Relaxed surfaces of CsFeTe2 (I4/mcm)

Miller indices refer to the conventional cell with roughly a = 9.1 Å, c = 6.8 Å. A slab's termination, or an adsorbate's site, needn't be the most stable one. Unless it was free, the lattice is the bulk crystal's, which may come from another functional.

A (110) slab (6 Cs, 6 Fe and 12 Te atoms), relaxed in r2SCAN+rVV10:
24
Lattice="6.9151 0 0 3.4576 6.3954 0 0 0 35.5663" pbc="T T F"
Cs 1.735 0 8.404
Te 6.914 3.194 9.372
Te 3.466 1.257 11.4
Fe 5.194 3.195 11.353
Fe 8.634 3.201 11.353
Te 3.447 5.139 11.396
Te 6.914 3.199 13.312
Cs 1.728 0 14.58
Cs 5.185 0 14.586
Te 3.456 3.198 15.827
Te 6.915 1.246 17.783
Fe 1.731 3.198 17.783
Fe 5.182 3.198 17.783
Te 6.914 5.15 17.783
Te 3.456 3.198 19.739
Cs 1.728 0 20.986
Cs 5.185 0 20.981
Te 6.914 3.199 22.254
Te 3.466 1.257 24.166
Fe 5.194 3.195 24.213
Fe 8.634 3.201 24.213
Te 3.447 5.139 24.171
Te 6.914 3.194 26.194
Cs 1.735 0 27.163

A (201) slab (12 Cs, 12 Fe and 24 Te atoms), relaxed in r2SCAN+rVV10 with the first 16 atoms held:
48
Lattice="9.0445 0 0 0 16.5251 0 0 0 26.2621" pbc="T T F"
Te 1.382 7.506 11.975
Te 3.141 15.769 11.975
Cs 0 1.447 12.185
Fe 4.522 1.447 12.185
Fe 0 9.709 12.185
Cs 4.522 9.709 12.185
Te 3.141 3.65 12.395
Te 1.382 11.912 12.395
Te 7.663 4.613 13.867
Te 5.904 12.875 13.867
Fe 0 6.816 14.077
Cs 4.522 6.816 14.077
Cs 0 15.078 14.077
Fe 4.522 15.078 14.077
Te 5.904 0.756 14.287
Te 7.663 9.019 14.287
Cs 0.179 7.949 7.943
Cs 4.345 16.21 7.945
Te 3.121 4.831 8.254
Te 1.402 13.091 8.253
Te 0.893 0.852 8.542
Te 3.63 9.115 8.544
Fe 3.713 6.892 9.586
Fe 0.809 15.154 9.584
Te 5.974 2.106 10.144
Cs 9.02 4.417 10.115
Te 7.593 10.369 10.143
Cs 4.546 12.68 10.115
Fe 4.548 4.235 10.323
Fe 9.02 12.497 10.322
Te 5.942 6.394 10.672
Te 7.625 14.656 10.671
Te 1.42 1.868 15.59
Te 3.103 10.132 15.591
Fe 0.026 4.028 15.939
Fe 4.497 12.291 15.94
Cs 4.498 3.845 16.148
Te 1.452 6.156 16.119
Cs 0.024 12.108 16.147
Te 3.07 14.419 16.119
Fe 8.235 1.37 16.676
Fe 5.332 9.634 16.678
Te 5.415 7.411 17.721
Te 8.152 15.672 17.718
Te 7.643 3.432 18.008
Te 5.925 11.696 18.009
Cs 4.701 0.314 18.319
Cs 8.868 8.578 18.317

A (101) slab (6 Cs, 6 Fe and 12 Te atoms), relaxed in r2SCAN+rVV10 with the first 8 atoms held:
24
Lattice="7.2702 0 0 1.6443 7.0818 0 0 0 31.182" pbc="T T F"
Te 6.176 3.142 13.683
Fe 3.635 2.888 14.218
Cs 8.092 6.429 14.218
Te 2.813 0.47 14.752
Te 2.813 3.999 16.43
Fe 1.991 1.582 16.964
Cs 6.448 5.122 16.964
Te 6.72 1.327 17.499
Cs 2.769 1.888 8.066
Te 1.915 5.659 8.241
Te 6.205 2.868 9.42
Fe 7.786 4.758 10.054
Te 6.199 6.492 11.056
Cs 1.051 0.623 11.383
Fe 5.271 4.114 11.469
Te 2.699 3.929 11.881
Te 2.927 0.541 19.301
Fe 0.355 0.356 19.713
Cs 4.575 3.846 19.799
Te 8.342 5.06 20.126
Fe 6.755 6.793 21.128
Te 6.691 1.601 21.763
Te 5.355 5.891 22.942
Cs 2.856 2.582 23.115

A (301) slab (8 Cs, 8 Fe and 16 Te atoms), relaxed in r2SCAN+rVV10 with the first 14 atoms held:
32
Lattice="9.0445 0 0 4.5223 11.3156 0 0 0 27.2038" pbc="T T F"
Fe 4.522 4.754 11.529
Cs 9.045 4.754 11.529
Te 5.904 2.617 12.105
Te 12.185 10.06 12.335
Fe 4.522 7.924 12.911
Cs 9.045 7.924 12.911
Te 3.141 5.787 13.487
Te 1.382 1.914 13.717
Fe 4.522 11.093 14.293
Cs 9.045 11.093 14.293
Te 5.904 8.956 14.868
Te 7.663 5.084 15.099
Cs 4.522 2.947 15.675
Fe 9.045 2.947 15.675
Cs 4.243 7.027 7.739
Te 6.043 0.792 8.224
Te 10.099 7.917 9.277
Te 3.146 3.811 9.517
Fe 10.114 10.295 9.936
Cs 9.24 1.23 10.003
Fe 4.564 1.728 10.106
Te 7.829 10.918 10.854
Te 5.931 6.899 11.009
Te 7.636 0.802 16.195
Te 10.262 8.099 16.349
Fe 9.004 5.973 17.096
Cs 4.328 6.471 17.201
Fe 7.978 8.721 17.269
Te 10.421 3.889 17.686
Te 7.993 11.099 17.927
Te 7.526 6.908 18.98
Cs 0.28 0.67 19.464

A (112) slab (8 Cs, 8 Fe and 16 Te atoms), relaxed in r2SCAN+rVV10 with the first 12 atoms held:
32
Lattice="7.2702 0 0 0 12.7909 0 0 0 28.5461" pbc="T T F"
Te 4.532 9.593 12.161
Fe 1.991 3.198 12.752
Fe 1.991 9.593 12.752
Te 6.72 3.198 13.344
Cs 4.804 0 14.273
Cs 4.804 6.395 14.273
Te 1.169 7.639 14.273
Te 1.169 11.547 14.273
Te 2.887 3.198 15.202
Fe 0.346 3.198 15.794
Fe 0.346 9.593 15.794
Te 5.076 9.593 16.385
Cs 2.35 2.252 7.983
Te 3.975 11.407 8.292
Cs 5.03 7.491 9.135
Te 5.829 3.497 9.22
Te 0.967 9.443 10.412
Fe 3.052 10.869 10.509
Cs 6.623 12.766 10.747
Fe 4.506 3.292 11.309
Te 2.965 1.175 11.425
Te 2.762 5.157 11.362
Te 6.643 5.221 17.122
Te 6.845 1.237 17.182
Fe 5.103 3.103 17.236
Cs 2.986 6.42 17.799
Fe 6.555 8.316 18.037
Te 1.37 9.742 18.134
Te 3.78 2.899 19.326
Cs 4.578 11.697 19.409
Te 5.632 7.78 20.255
Cs 7.259 4.147 20.565

A (312) slab (10 Cs, 10 Fe and 20 Te atoms), relaxed in r2SCAN+rVV10 with the first 14 atoms held:
40
Lattice="7.2702 0 0 0.6929 17.6528 0 0 0 27.3992" pbc="T T F"
Te 1.243 12.832 12.169
Te 5.15 15.703 12.353
Fe 1.991 4.413 12.598
Fe 5.972 13.24 12.598
Te 2.813 1.949 12.842
Te 6.72 4.821 13.026
Cs 6.448 1.048 13.7
Cs 3.159 9.874 13.7
Te 2.887 6.102 14.373
Te 6.795 8.973 14.557
Fe 0.346 6.509 14.801
Fe 4.328 15.336 14.801
Te 5.15 12.872 15.046
Te 1.787 15.743 15.23
Te 6.564 15.447 8.521
Cs 3.022 13.995 8.632
Te 2.589 0.47 8.76
Cs 6.762 5.133 9.037
Fe 5.414 17.211 9.794
Te 6.127 1.663 10.11
Te 2.95 4.645 10.135
Fe 3.624 2.146 10.371
Te 0.98 8.906 10.586
Te 4.949 11.561 10.964
Cs 4.726 7.665 11.293
Cs 1.573 16.382 11.478
Fe 7.149 10.689 11.897
Fe 2.459 0.234 15.501
Cs 1.457 12.193 15.92
Cs 4.883 3.257 16.107
Te 5.351 17.014 16.435
Te 1.358 2.016 16.814
Fe 5.983 8.777 17.027
Te 6.657 6.278 17.264
Te 3.479 9.259 17.288
Fe 4.885 11.365 17.604
Cs 2.846 5.789 18.359
Te 7.017 10.453 18.639
Cs 7.276 14.579 18.766
Te 3.735 13.128 18.878
